Trigonal SiGeSb2Se6 from first principles

SiGeSb2Se6 was modelled from SiSbSe3 (R-3; itself a constructed crystal) by replacing 50% of the Si by Ge in an ordered pattern, then rearranging the Ge and Si atoms into a pattern of space group R-3.

Structure relaxed by HSE06+D3 in the program VASP. Relaxed separately: r2SCAN+D3(BJ) (VASP) and the machine-learned potential MACE-MPA-0+D3(BJ).

Computing times, on virtual CPUs of a shared Intel Xeon server
Method | k-points | One run
HSE06+D3 (VASP) | 2×2×2 | 7.4 min on 16 CPUs
r2SCAN+D3(BJ) (VASP) | 3×3×3 | 6.4 min on 2 CPUs
r2SCAN+rVV10 (VASP) | 3×3×3 | 7.8 min on 1 CPU
revPBE0 (VASP) | 2×2×2 | 3.2 min on 16 CPUs
MACE-MPA-0+D3(BJ) | n/a | under 1 s on 1 CPU
One run is the wall time to compute the 20-atom cell from scratch, at fixed geometry with those k-points, plus any analysis of its bands, orbitals and charges, which differs between methods. Semilocal runs correct the energies, forces and stresses of HSE06+D3 (VASP) for a coarse k-mesh, and a single run's time leaves them out.

Spin-orbit coupling is left out of the properties listed below, though the crystal holds Sb. HSE06+D3 (VASP): In tests on layered crystals, this functional mostly had a layer's own lattice within 1%, but put the layers 2 to 3% too far apart. The HSE06+D3 k-mesh is coarse, which can put its gap about 0.1 eV off.

Property | Method and value
Band gap (eV) | HSE06+D3 gives 0.99, r2SCAN+D3(BJ) gives 0.57
Formation energy (eV/atom) | r2SCAN+D3(BJ) gives −0.330, MACE-MPA-0+D3(BJ) gives −0.302
Volume per atom (Å³) | HSE06+D3 gives 27.04, r2SCAN+D3(BJ) gives 26.53, MACE-MPA-0+D3(BJ) gives 26.26
Bulk modulus (GPa) | MACE-MPA-0+D3(BJ) gives 20

In HSE06+D3 the gap is direct in this ordered cell; the valence edge is mainly Se p. revPBE0 typically makes a semiconductor's gap 0.6 eV too wide. The hybrid revPBE0 in the program VASP disagrees on the band gap, giving 1.65 eV. Rev-vdW-DF2 in the program VASP disagrees on the band gap, giving 0.15 eV.

At 0 K, MACE-MPA-0+D3(BJ) finds no imaginary vibration in a supercell of 80 atoms.

data_SiGeSb2Se6
_symmetry_space_group_name_H-M 'R-3'
_symmetry_Int_Tables_number 148
_cell_length_a 6.717
_cell_length_b 6.717
_cell_length_c 41.525
_cell_angle_alpha 90
_cell_angle_beta 90
_cell_angle_gamma 120
loop_
_atom_site_label
_atom_site_fract_x
_atom_site_fract_y
_atom_site_fract_z
Ge1 0 0 0.2769
Si1 0 0 0.221
Se1 0.3407 0.008 0.1271
Se2 0.0007 0.3371 0.2945
Sb1 0 0 0.4157
Sb2 0 0 0.0829